Relaxed point defects in MnSi2 (P4/mmm)

Each is one defect in a periodic cell, named by the atoms that it adds and removes. Nearby atoms may have rearranged, and its site needn't be the most stable one. Unless it was free, the lattice is the bulk crystal's, which may come from another functional.

As in place of one Mn atom (AsMn23Si48, net moment 6.2 μB), relaxed in r2SCAN:
72
Lattice="-8.2148 5.4765 0 8.2148 5.4765 0 -2.7383 -8.2148 -10.2358" pbc="T T T"
Mn -8.461 -2.738 -10.234
Mn -5.542 -2.738 -10.234
Mn -5.489 -0.054 -10.232
Mn 0.015 -0.055 -10.234
Si -6.92 -4.084 -8.881
Si -4.098 -4.056 -8.867
Si -1.38 -4.056 -8.868
Si 1.443 -4.085 -8.881
Si -6.92 -1.391 -8.881
Si -4.094 -1.421 -8.866
Si -1.381 -1.423 -8.867
Si 1.446 -1.395 -8.882
Si -9.503 -1.13 -8.783
Si 4.026 -1.13 -8.783
Si -4.185 1.132 -8.783
Si -1.29 1.131 -8.783
Si -1.374 -4.109 -6.509
Si -6.884 -1.363 -6.517
Si -4.073 -1.373 -6.506
Si -1.404 -1.4 -6.506
Si 1.4 -1.391 -6.517
Si -6.833 1.377 -6.518
Si -4.079 1.364 -6.47
Si -1.373 1.359 -6.468
Si 1.337 1.359 -6.517
Si 4.105 1.355 -6.508
Si -4.124 4.14 -6.465
Si -1.346 4.147 -6.464
Mn -2.759 -2.773 -5.122
Mn 0.002 -2.738 -5.141
Mn -5.469 -0.019 -5.103
Mn -2.731 0.001 -5.1
Mn -0.004 -0.036 -5.106
Mn 2.712 0.023 -5.107
Mn -5.45 2.716 -5.129
Mn -0.007 2.737 -5.136
Mn -2.734 2.774 -5.13
Mn 2.731 2.757 -5.132
Mn -2.74 5.476 -5.095
Mn 0.02 5.511 -5.114
Si -1.393 -1.409 -3.771
Si 1.386 -1.402 -3.77
Si -1.365 1.38 -3.768
Si 1.341 1.374 -3.766
Si -6.843 1.384 -3.728
Si -4.075 1.379 -3.718
Si 4.094 1.361 -3.717
Si -4.138 4.129 -3.719
Si -1.334 4.138 -3.73
Si 1.335 4.112 -3.73
Si 4.146 4.101 -3.719
Si -1.365 6.847 -3.727
Si -1.449 1.607 -1.453
Si 1.446 1.606 -1.453
Si -6.765 3.868 -1.452
Si 6.765 3.868 -1.452
Si -4.184 4.133 -1.354
Si 4.182 4.129 -1.355
Si -1.357 4.161 -1.369
Si 1.356 4.159 -1.37
Si -4.181 6.823 -1.354
Si -1.359 6.794 -1.367
Si 1.359 6.794 -1.369
Si 4.182 6.822 -1.355
As 0 0 0
Mn -2.753 2.793 -0.002
Mn -0.001 2.758 0
Mn 2.751 2.793 -0.003
Mn 0 5.477 0
Mn 2.803 5.476 -0.002
Mn 5.723 5.477 -0.002
Mn 0.001 8.195 0

As in place of one Si atom (AsMn24Si47, net moment 0.9 μB), relaxed in r2SCAN:
72
Lattice="-8.2148 5.4765 0 8.2148 5.4765 0 -2.7383 -8.2148 -10.2358" pbc="T T T"
Mn -0.008 -5.546 -10.207
Mn -2.726 -5.446 -10.194
Mn -10.923 -2.729 -10.214
Mn -8.221 -2.737 -10.23
Mn -2.743 -0.045 -10.233
Si -6.803 -4.149 -8.853
Si -4.147 -4.132 -8.862
Si -1.329 -4.068 -8.858
Si 1.336 -4.132 -8.861
Si -4.134 -1.342 -8.864
Si -1.337 -1.346 -8.864
Si 1.332 -1.34 -8.865
Si 4.069 -1.342 -8.857
Si -4.077 1.339 -8.86
As -9.617 -1.335 -8.776
Si -6.741 -1.323 -8.846
Si -1.415 1.266 -8.843
Si -1.339 -4.079 -6.503
Si -6.86 -1.384 -6.5
Si -4.11 -1.398 -6.509
Si -1.335 -1.388 -6.505
Si 1.331 -1.386 -6.507
Si -6.874 1.389 -6.506
Si -4.111 1.395 -6.508
Si -1.345 1.382 -6.498
Si 1.345 1.385 -6.504
Si 4.101 1.403 -6.51
Si -4.115 4.079 -6.506
Si -1.348 4.092 -6.409
Mn -2.729 -2.733 -5.133
Mn 0.001 -2.743 -5.131
Mn -5.475 0.003 -5.111
Mn -2.741 -0.003 -5.105
Mn -0.003 0.002 -5.113
Mn 2.74 -0.003 -5.11
Mn -5.487 2.743 -5.133
Mn -2.734 2.73 -5.127
Mn 0.004 2.741 -5.139
Mn 2.731 2.736 -5.128
Mn -2.741 5.482 -5.114
Mn 0.004 5.477 -5.106
Si 1.338 1.397 -3.753
Si -1.333 -1.399 -3.738
Si 1.334 -1.395 -3.741
Si -6.871 1.399 -3.737
Si -4.115 1.408 -3.734
Si -1.332 1.399 -3.735
Si 4.112 1.41 -3.736
Si -4.106 4.069 -3.736
Si -1.34 4.072 -3.728
Si 1.348 4.075 -3.734
Si 4.103 4.066 -3.733
Si -1.344 6.877 -3.737
Si -4.139 1.41 -1.387
Si -1.329 1.406 -1.375
Si 1.333 1.409 -1.413
Si -6.894 4.064 -1.387
Si -4.069 4.064 -1.39
Si -1.4 4.069 -1.375
Si 1.401 4.065 -1.376
Si 4.073 4.068 -1.382
Si 6.884 4.073 -1.382
Si -4.071 6.896 -1.384
Si -1.405 6.882 -1.385
Si 1.398 6.885 -1.386
Mn -2.739 2.7 -0.007
Mn -2.755 5.476 -0.014
Mn -0.006 5.474 -0.015
Mn 2.743 5.48 -0.027
Mn 5.48 5.473 -0.019
Mn -2.736 8.264 -0.003
Mn 2.738 8.269 -0.003
